Relaxed structures from a DFT study of CH3CCC(CH3)O adsorbed on Ru/Si-terminated CsCl-type RuSi(110)

They can include metastable forms and reference structures, such as a clean host or a free molecule. Learned potentials proposed many of the starting structures, and made any amorphous part.

A slab (C5H6ORu32Si32), relaxed in rev-vdW-DF2 with the first 32 atoms held:
76
Lattice="10.1525 0 0 -3.3842 9.5719 0 0 0 25" pbc="T T F"
Ru 0.846 1.196 6
Si 3.384 1.196 6
Ru 5.922 1.196 6
Si 8.46 1.196 6
Si 0 3.59 6
Ru 2.538 3.59 6
Si 5.076 3.59 6
Ru 7.614 3.59 6
Ru -0.846 5.982 6
Si 1.692 5.982 6
Ru 4.23 5.982 6
Si 6.768 5.982 6
Si -1.692 8.375 6
Ru 0.846 8.375 6
Si 3.384 8.375 6
Ru 5.922 8.375 6
Si 0 0 8.072
Ru 2.538 0 8.072
Si 5.076 0 8.072
Ru 7.614 0 8.072
Ru -0.846 2.393 8.072
Si 1.692 2.393 8.072
Ru 4.23 2.393 8.072
Si 6.768 2.393 8.072
Si -1.692 4.786 8.072
Ru 0.846 4.786 8.072
Si 3.384 4.786 8.072
Ru 5.922 4.786 8.072
Ru -2.538 7.179 8.072
Si 0 7.179 8.072
Ru 2.538 7.179 8.072
Si 5.076 7.179 8.072
Ru 0.86 1.198 10.073
Ru 5.916 1.199 10.082
Ru 2.547 3.593 10.085
Ru 7.618 3.6 10.092
Ru 4.211 6.008 10.089
Ru 0.868 8.349 10.118
Ru 5.901 8.4 10.067
Si 3.39 1.193 10.174
Si 8.453 1.194 10.162
Si 0.007 3.582 10.182
Si 5.076 3.582 10.169
Ru -0.817 5.963 10.199
Si 1.709 5.976 10.21
Si 6.747 5.984 10.159
Si -1.709 8.388 10.164
Si 3.386 8.379 10.194
Ru 7.585 0.037 12.122
Ru 9.321 2.349 12.083
Ru 4.239 2.374 12.131
Ru 5.904 4.775 12.112
Ru 7.512 7.23 12.093
Ru -0.839 9.57 12.117
Ru 0.985 4.667 12.204
Ru 2.584 7.123 12.19
Si 5.051 7.189 12.24
Si 1.688 9.566 12.226
Si 0.002 0.021 12.286
Si 1.709 2.336 12.259
Si 6.776 2.42 12.262
Si 3.426 4.74 12.263
Si 8.336 4.836 12.345
Si -0.109 7.237 12.273
C -0.593 4.887 13.807
C 0.254 6.024 13.762
O 2.183 7.223 14.317
H 9.036 2.965 14.674
C 1.189 6.551 14.722
C -0.676 3.929 14.973
H 0.311 3.724 15.416
H -1.332 4.349 15.757
C 0.981 6.439 16.203
H -0.087 6.462 16.458
H 1.389 5.48 16.562
H 1.514 7.252 16.71

A slab (C5H6ORu32Si32), relaxed in rev-vdW-DF2 with the first 32 atoms held:
76
Lattice="10.1525 0 0 -3.3842 9.5719 0 0 0 25" pbc="T T F"
Ru 0.846 1.196 6
Si 3.384 1.196 6
Ru 5.922 1.196 6
Si 8.46 1.196 6
Si 0 3.59 6
Ru 2.538 3.59 6
Si 5.076 3.59 6
Ru 7.614 3.59 6
Ru -0.846 5.982 6
Si 1.692 5.982 6
Ru 4.23 5.982 6
Si 6.768 5.982 6
Si -1.692 8.375 6
Ru 0.846 8.375 6
Si 3.384 8.375 6
Ru 5.922 8.375 6
Si 0 0 8.072
Ru 2.538 0 8.072
Si 5.076 0 8.072
Ru 7.614 0 8.072
Ru -0.846 2.393 8.072
Si 1.692 2.393 8.072
Ru 4.23 2.393 8.072
Si 6.768 2.393 8.072
Si -1.692 4.786 8.072
Ru 0.846 4.786 8.072
Si 3.384 4.786 8.072
Ru 5.922 4.786 8.072
Ru -2.538 7.179 8.072
Si 0 7.179 8.072
Ru 2.538 7.179 8.072
Si 5.076 7.179 8.072
Ru -0.818 5.994 10.041
Ru 5.93 1.175 10.084
Ru 2.512 3.585 10.136
Ru 7.587 3.564 10.074
Si 1.73 6.02 10.139
Ru 4.221 5.992 10.07
Si -1.683 8.348 10.148
Ru 0.874 8.368 10.068
Ru 5.927 8.372 10.093
Ru 0.822 1.227 10.163
Si 3.413 1.182 10.173
Si 8.462 1.221 10.181
Si -0.029 3.632 10.245
Si 5.067 3.594 10.161
Si 6.79 5.955 10.2
Si 3.403 8.406 10.182
Ru 7.689 0.07 12.136
Ru 4.295 2.381 12.116
Ru 5.811 4.798 12.134
Ru 7.626 7.139 12.114
Ru 2.573 7.222 12.115
Ru -0.812 9.467 12.083
Si 5.096 0.008 12.214
Ru 0.822 4.89 12.179
Si 5.08 7.204 12.212
Si -3.36 9.537 12.203
Si 6.833 2.501 12.342
Ru -0.879 2.661 12.276
Si 3.294 4.754 12.277
Si -0.031 7.117 12.274
Si 1.872 2.194 12.358
Si 8.121 4.793 12.84
C 0.162 3.68 13.832
C 0.805 2.441 13.891
O -1.6 5.037 14.559
C -0.386 4.566 14.776
H 0.982 0.513 14.871
C 0.79 1.568 15.118
H -0.174 1.64 15.647
H 1.592 1.889 15.807
H 1.344 4.652 16.041
C 0.315 5.026 16.007
H 0.321 6.126 16.05
H -0.237 4.668 16.892

A slab (C5H6ORu32Si32), relaxed in rev-vdW-DF2 with the first 32 atoms held:
76
Lattice="10.1525 0 0 -3.3842 9.5719 0 0 0 25" pbc="T T F"
Ru 0.846 1.196 6
Si 3.384 1.196 6
Ru 5.922 1.196 6
Si 8.46 1.196 6
Si 0 3.59 6
Ru 2.538 3.59 6
Si 5.076 3.59 6
Ru 7.614 3.59 6
Ru -0.846 5.982 6
Si 1.692 5.982 6
Ru 4.23 5.982 6
Si 6.768 5.982 6
Si -1.692 8.375 6
Ru 0.846 8.375 6
Si 3.384 8.375 6
Ru 5.922 8.375 6
Si 0 0 8.072
Ru 2.538 0 8.072
Si 5.076 0 8.072
Ru 7.614 0 8.072
Ru -0.846 2.393 8.072
Si 1.692 2.393 8.072
Ru 4.23 2.393 8.072
Si 6.768 2.393 8.072
Si -1.692 4.786 8.072
Ru 0.846 4.786 8.072
Si 3.384 4.786 8.072
Ru 5.922 4.786 8.072
Ru -2.538 7.179 8.072
Si 0 7.179 8.072
Ru 2.538 7.179 8.072
Si 5.076 7.179 8.072
Ru 0.874 1.208 10.041
Si 3.422 1.234 10.139
Ru 5.912 1.205 10.07
Si 0.009 3.562 10.148
Ru 2.565 3.581 10.068
Ru 7.619 3.585 10.093
Ru 4.237 5.96 10.084
Ru 5.895 8.35 10.074
Ru 0.819 8.37 10.137
Si 8.483 1.169 10.201
Si 5.095 3.619 10.182
Ru -0.871 6.013 10.164
Si 1.721 5.968 10.173
Si 6.769 6.007 10.181
Si -1.722 8.418 10.245
Si 3.375 8.38 10.161
Ru 7.503 0.012 12.134
Ru 4.265 2.435 12.115
Ru 9.318 2.354 12.115
Ru 0.88 4.682 12.083
Ru 5.996 4.855 12.136
Ru 2.604 7.167 12.115
Ru 2.513 0.106 12.178
Si 6.773 2.418 12.212
Si -1.668 4.752 12.204
Si 3.404 4.794 12.215
Si 1.662 2.333 12.273
Si 5.141 7.287 12.342
Ru -2.572 7.447 12.276
Si 1.601 9.54 12.277
Si 0.18 6.98 12.357
Si 9.813 0.007 12.839
C -1.529 8.466 13.83
C -0.885 7.228 13.89
O 0.093 0.249 14.557
C -2.077 9.352 14.774
H -0.695 5.302 14.87
C -0.9 6.355 15.116
H -1.868 6.417 15.638
H -0.107 6.684 15.81
C 2.006 0.243 16.004
H 2.015 1.343 16.042
H -0.348 9.441 16.041
H -1.932 9.461 16.889

A slab (C5H6ORu32Si32), relaxed in rev-vdW-DF2 with the first 32 atoms held:
76
Lattice="10.1525 0 0 -3.3842 9.5719 0 0 0 25" pbc="T T F"
Ru 0.846 1.196 6
Si 3.384 1.196 6
Ru 5.922 1.196 6
Si 8.46 1.196 6
Si 0 3.59 6
Ru 2.538 3.59 6
Si 5.076 3.59 6
Ru 7.614 3.59 6
Ru -0.846 5.982 6
Si 1.692 5.982 6
Ru 4.23 5.982 6
Si 6.768 5.982 6
Si -1.692 8.375 6
Ru 0.846 8.375 6
Si 3.384 8.375 6
Ru 5.922 8.375 6
Si 0 0 8.072
Ru 2.538 0 8.072
Si 5.076 0 8.072
Ru 7.614 0 8.072
Ru -0.846 2.393 8.072
Si 1.692 2.393 8.072
Ru 4.23 2.393 8.072
Si 6.768 2.393 8.072
Si -1.692 4.786 8.072
Ru 0.846 4.786 8.072
Si 3.384 4.786 8.072
Ru 5.922 4.786 8.072
Ru -2.538 7.179 8.072
Si 0 7.179 8.072
Ru 2.538 7.179 8.072
Si 5.076 7.179 8.072
Ru 0.845 1.201 10.08
Ru 5.953 1.195 10.079
Si -0.031 3.552 10.134
Ru 2.512 3.605 10.136
Ru 7.596 3.622 10.109
Ru -0.85 5.992 10.095
Ru 0.889 8.367 10.122
Ru 5.914 8.377 10.079
Si 3.378 1.172 10.155
Si 8.454 1.189 10.177
Si 5.107 3.556 10.193
Si 1.671 5.974 10.228
Ru 4.219 5.966 10.152
Si 6.771 5.968 10.205
Si -1.707 8.379 10.171
Si 3.375 8.388 10.18
Ru 2.526 0.018 12.115
Ru 4.238 2.273 12.097
Ru -0.842 2.391 12.103
Si 5.083 7.244 12.118
Ru 7.579 7.21 12.127
Ru 4.22 9.549 12.135
Si 6.759 2.367 12.245
Si 3.506 4.574 12.166
Ru 5.971 4.746 12.22
Ru 0.74 4.858 12.214
Si -0.083 7.256 12.195
Si 0.02 0.034 12.28
Si 1.683 2.428 12.306
Si -1.687 4.792 12.319
Ru 2.441 7.095 12.262
Si 1.682 9.463 12.389
C 3.106 5.489 13.763
C 1.709 5.689 13.884
O 5.386 5.235 14.278
C 4.229 5.583 14.671
H -0.041 6.393 14.956
C 0.998 6.094 15.145
H 1.506 6.925 15.661
H 0.969 5.23 15.833
C 4.107 6.04 16.094
H 3.788 7.094 16.119
H 3.345 5.454 16.629
H 5.075 5.942 16.598

A slab (C5H6ORu32Si32), relaxed in rev-vdW-DF2 with the first 32 atoms held:
76
Lattice="10.1525 0 0 -3.3842 9.5719 0 0 0 25" pbc="T T F"
Ru 0.846 1.196 6
Si 3.384 1.196 6
Ru 5.922 1.196 6
Si 8.46 1.196 6
Si 0 3.59 6
Ru 2.538 3.59 6
Si 5.076 3.59 6
Ru 7.614 3.59 6
Ru -0.846 5.982 6
Si 1.692 5.982 6
Ru 4.23 5.982 6
Si 6.768 5.982 6
Si -1.692 8.375 6
Ru 0.846 8.375 6
Si 3.384 8.375 6
Ru 5.922 8.375 6
Si 0 0 8.072
Ru 2.538 0 8.072
Si 5.076 0 8.072
Ru 7.614 0 8.072
Ru -0.846 2.393 8.072
Si 1.692 2.393 8.072
Ru 4.23 2.393 8.072
Si 6.768 2.393 8.072
Si -1.692 4.786 8.072
Ru 0.846 4.786 8.072
Si 3.384 4.786 8.072
Ru 5.922 4.786 8.072
Ru -2.538 7.179 8.072
Si 0 7.179 8.072
Ru 2.538 7.179 8.072
Si 5.076 7.179 8.072
Ru 2.51 3.577 10.041
Ru 0.818 1.204 10.068
Si 3.375 1.224 10.148
Ru 5.917 1.2 10.093
Si -0.038 3.552 10.139
Ru 7.624 3.579 10.07
Ru -0.821 5.986 10.135
Ru 4.257 6.007 10.074
Ru 5.915 8.397 10.085
Si 8.442 1.166 10.182
Si 5.054 3.617 10.2
Si 1.721 5.94 10.245
Si 6.778 5.978 10.161
Ru 0.87 8.344 10.164
Si -1.72 8.39 10.173
Si 3.383 8.351 10.181
Ru 2.504 0.106 12.083
Ru 4.219 2.434 12.114
Ru 9.273 2.351 12.115
Ru 6.035 4.775 12.134
Ru 7.551 7.191 12.116
Ru 4.156 9.503 12.136
Si 5.052 0.035 12.204
Si 6.765 2.369 12.211
Ru 0.869 4.684 12.179
Si 6.748 9.564 12.214
Si 1.723 2.457 12.274
Si -1.601 4.819 12.277
Ru 2.572 6.911 12.276
Si 5.013 7.072 12.341
Si -0.179 7.379 12.362
Si 3.725 4.779 12.838
C 1.531 5.892 13.832
C 0.89 7.132 13.893
O 3.295 4.537 14.558
C 2.083 5.009 14.778
H 0.715 9.059 14.874
C 0.909 8.004 15.12
H 1.876 7.934 15.645
H 0.111 7.683 15.813
C 1.388 4.552 16.012
H 0.357 4.923 16.048
H 1.387 3.453 16.063
H 1.941 4.919 16.893
